Relaxed surfaces of W7Mo (Im-3m)

Miller indices refer to the conventional cell with roughly a = 6.4 Å. A slab's termination, or an adsorbate's site, needn't be the most stable one. Unless it was free, the lattice is the bulk crystal's, which may come from another functional.

A (110) slab with CO added as an adsorbate (1 C, 2 Mo, 1 O and 14 W atoms), relaxed in r2SCAN with the first 8 atoms held:
18
Lattice="5.4868 0 0 -1.8289 5.173 0 0 0 21.46" pbc="T T F"
W 0.915 1.294 6.201
W 3.656 1.295 6.193
W 0.002 3.878 6.193
W 2.743 3.879 6.201
Mo 0 0 8.36
W 2.743 0 8.36
W -0.914 2.587 8.36
W 1.829 2.587 8.36
W 0.896 1.289 10.648
W 3.654 1.27 10.572
W -0.005 3.881 10.598
W 2.737 3.867 10.636
W 2.795 0.046 12.822
Mo 1.847 2.621 12.768
W 4.541 2.647 12.812
W 5.447 0.097 12.855
C -0.424 3.986 14.132
O -0.368 5.17 14.646

A (110) slab with CO added as an adsorbate (1 C, 2 Mo, 1 O and 14 W atoms), relaxed in r2SCAN with the first 8 atoms held:
18
Lattice="5.4868 0 0 -1.8289 5.173 0 0 0 21.46" pbc="T T F"
W 0.915 1.294 6.201
W 3.656 1.295 6.193
W 0.002 3.878 6.193
W 2.743 3.879 6.201
Mo 0 0 8.36
W 2.743 0 8.36
W -0.914 2.587 8.36
W 1.829 2.587 8.36
W 0.911 1.298 10.602
W 3.656 1.282 10.632
W -0.018 3.874 10.643
W 2.743 3.856 10.575
W 2.772 0.027 12.738
W -0.004 0.071 12.819
Mo 1.876 2.63 12.838
W 4.513 2.683 12.865
C 0.426 1.413 14.17
O 0.469 2.583 14.678

A (110) slab with CO added as an adsorbate (1 C, 2 Mo, 1 O and 14 W atoms), relaxed in r2SCAN with the first 8 atoms held:
18
Lattice="5.4868 0 0 -1.8289 5.173 0 0 0 21.46" pbc="T T F"
W 0.915 1.294 6.201
W 3.656 1.295 6.193
W 0.002 3.878 6.193
W 2.743 3.879 6.201
Mo 0 0 8.36
W 2.743 0 8.36
W -0.914 2.587 8.36
W 1.829 2.587 8.36
W 0.912 1.283 10.642
W 3.655 1.294 10.552
W 0.004 3.881 10.6
W 2.731 3.876 10.643
W 5.433 0.005 12.775
Mo 1.846 2.535 12.802
W -0.893 2.629 12.821
W 2.77 0.045 12.856
C -0.095 3.792 14.206
O 0.524 4.649 14.905

A (110) slab with CO added as an adsorbate (1 C, 2 Mo, 1 O and 14 W atoms), relaxed in r2SCAN with the first 8 atoms held:
18
Lattice="5.4868 0 0 -1.8289 5.173 0 0 0 21.46" pbc="T T F"
W 0.915 1.294 6.201
W 3.656 1.295 6.193
W 0.002 3.878 6.193
W 2.743 3.879 6.201
Mo 0 0 8.36
W 2.743 0 8.36
W -0.914 2.587 8.36
W 1.829 2.587 8.36
W 0.9 1.302 10.621
W 3.644 1.289 10.596
W 0.003 3.889 10.6
W 2.763 3.866 10.64
W 2.728 0.014 12.732
Mo 1.854 2.592 12.801
W -1.82 5.161 12.782
W -0.889 2.57 12.87
C 0.036 1.938 14.538
O 0.525 1.636 15.56

A (110) slab (3 Mo and 21 W atoms), relaxed in r2SCAN with the first 8 atoms held:
24
Lattice="5.4868 0 0 -1.8289 5.173 0 0 0 25.9399" pbc="T T F"
Mo 0 0 11.85
W 2.743 0 11.85
W -0.914 2.587 11.85
W 1.829 2.587 11.85
W 0.914 1.293 14.09
W 3.658 1.293 14.09
W 0 3.88 14.09
W 2.743 3.88 14.09
Mo 1.829 2.587 7.436
W 0 0 7.457
W 2.743 0 7.46
W -0.914 2.587 7.46
W 0.914 1.293 9.601
W 3.655 1.295 9.608
W 0.003 3.878 9.608
W 2.744 3.88 9.601
W 0 0 16.333
W 2.743 0 16.336
W -0.914 2.587 16.336
Mo 1.829 2.587 16.334
W 0.915 1.294 18.486
W 3.661 1.291 18.494
W -0.003 3.882 18.494
W 2.743 3.879 18.486

A (211) slab (4 Mo and 28 W atoms), relaxed in r2SCAN with the first 16 atoms held:
32
Lattice="5.4868 0 0 0 8.9599 0 0 0 23.7928" pbc="T T F"
W 0.914 0 9.957
Mo 3.658 0 9.957
W 0.914 4.48 9.957
W 3.658 4.48 9.957
W 1.829 2.24 11.25
W 4.572 2.24 11.25
W 1.829 6.72 11.25
W 4.572 6.72 11.25
W 0 0 12.543
W 2.743 0 12.543
Mo 0 4.48 12.543
W 2.743 4.48 12.543
W 0.914 2.24 13.836
W 3.658 2.24 13.836
W 0.914 6.72 13.836
W 3.658 6.72 13.836
Mo 1.733 4.48 7.548
W 1.713 0 7.557
W 4.454 0 7.576
W 4.462 4.48 7.564
W 2.697 2.244 8.66
W 5.439 2.241 8.666
W 2.697 6.716 8.66
W 5.439 6.718 8.666
Mo 1.88 0 15.136
W 4.626 0 15.138
W 1.877 4.48 15.139
W 4.612 4.48 15.135
W 0.1 2.25 16.237
W 2.85 2.234 16.231
W 0.1 6.71 16.237
W 2.85 6.726 16.231

A (321) slab (6 Mo and 42 W atoms), relaxed in r2SCAN with the first 16 atoms held:
48
Lattice="5.4868 0 0 -1.8289 13.6865 0 0 0 24.053" pbc="T T F"
W 0.914 3.422 10.757
W 3.658 3.422 10.757
W 0 10.265 10.757
W 2.743 10.265 10.757
W 1.829 0.978 11.603
W 4.572 0.978 11.603
W 0.914 7.821 11.603
Mo 3.658 7.821 11.603
W 1.829 5.377 12.45
W 4.572 5.377 12.45
W 0.914 12.22 12.45
W 3.658 12.22 12.45
Mo 0 2.933 13.296
W 2.743 2.933 13.296
W -0.914 9.776 13.296
W 1.829 9.776 13.296
W 0.817 6.298 7.569
W 3.57 6.31 7.562
W -0.112 13.144 7.559
W 2.627 13.138 7.58
Mo 1.753 3.891 8.317
W 4.494 3.898 8.331
W 0.836 10.738 8.327
W 3.582 10.733 8.321
W -0.007 1.469 9.047
W 2.739 1.47 9.044
W -0.91 8.313 9.036
W 1.826 8.316 9.035
W -0.007 5.864 9.916
W 2.736 5.868 9.908
W -0.925 12.709 9.911
Mo 1.816 12.708 9.908
W 0.927 0.49 14.143
W 3.67 0.489 14.136
W 0.012 7.332 14.138
W 2.751 7.33 14.149
W 0.916 4.889 15.015
W 3.662 4.888 15.007
Mo 0.01 11.734 15.014
W 2.754 11.73 15.015
W 1.913 2.464 15.731
W 4.652 2.46 15.718
W 0.989 9.303 15.722
W 3.734 9.3 15.719
W 0.097 0.073 16.495
W 2.849 0.063 16.485
W -0.809 6.9 16.482
Mo 1.911 6.896 16.505

A (310) slab (6 Mo and 42 W atoms), relaxed in r2SCAN with the first 16 atoms held:
48
Lattice="6.3356 0 0 -3.1678 10.0175 0 0 0 25.7593" pbc="T T F"
W 1.584 3.005 11.377
W 4.752 3.005 11.377
W 0 8.014 11.377
Mo 3.168 8.014 11.377
W 0 1.002 12.379
W 3.168 1.002 12.379
W -1.584 6.011 12.379
W 1.584 6.011 12.379
Mo 0 4.007 13.381
W 3.168 4.007 13.381
W -1.584 9.016 13.381
W 1.584 9.016 13.381
W 1.584 2.004 14.382
W 4.752 2.004 14.382
W 0 7.012 14.382
W 3.168 7.012 14.382
Mo 0 5.918 7.54
W 1.583 0.95 7.579
W 4.752 0.95 7.579
W 3.168 5.977 7.578
W 1.58 4.084 8.382
W 4.756 4.084 8.382
W 0 9.083 8.381
W 3.168 9.076 8.377
W 0 2.026 9.361
Mo 3.168 2.024 9.355
W -1.581 7.033 9.357
W 1.581 7.033 9.357
W 1.586 0.001 10.391
W 4.75 0.001 10.391
W 0 5.013 10.391
W 3.168 5.014 10.39
W -1.584 5.009 15.37
W 1.584 5.009 15.37
W -3.168 10.016 15.368
Mo 0 10.013 15.366
W 0 2.983 16.398
W 3.168 2.983 16.394
W -1.587 7.996 16.403
W 1.587 7.996 16.403
W 1.584 0.941 17.378
W 4.752 0.941 17.378
Mo 3.168 5.929 17.404
W 0 5.952 17.368
W 1.577 4.062 18.181
W 4.759 4.062 18.181
W 0 9.062 18.19
W 3.168 9.088 18.191
